Relaxed crystal structures

Tl2HfCl6 (Fm-3m), relaxed in PBE:
{"group": "Fm-3m", "cell": {"a": 10.28}, "sites": [["Tl", "8c", 0.25, 0.25, 0.25], ["Hf", "4a", 0, 0, 0], ["Cl", "24e", 0.2397, 0, 0]]}

Rb2HfBr6 (Fm-3m), relaxed in PBE:
{"group": "Fm-3m", "cell": {"a": 10.983}, "sites": [["Rb", "8c", 0.25, 0.25, 0.25], ["Hf", "4a", 0, 0, 0], ["Br", "24e", 0.2394, 0, 0]]}

Ba2CaBr6 (Fm-3m), relaxed in PBE:
{"group": "Fm-3m", "cell": {"a": 10.663}, "sites": [["Ba", "8c", 0.25, 0.25, 0.25], ["Ca", "4a", 0, 0, 0], ["Br", "24e", 0.2601, 0, 0]]}

Tl2HfCl6 (I4/m), relaxed in PBE:
{"group": "I4/m", "cell": {"a": 7.247, "c": 10.65}, "sites": [["Tl", "4d", 0, 0.5, 0.25], ["Hf", "2a", 0, 0, 0], ["Cl", "4e", 0, 0, 0.2321], ["Cl", "8h", 0.1819, 0.2878, 0]]}
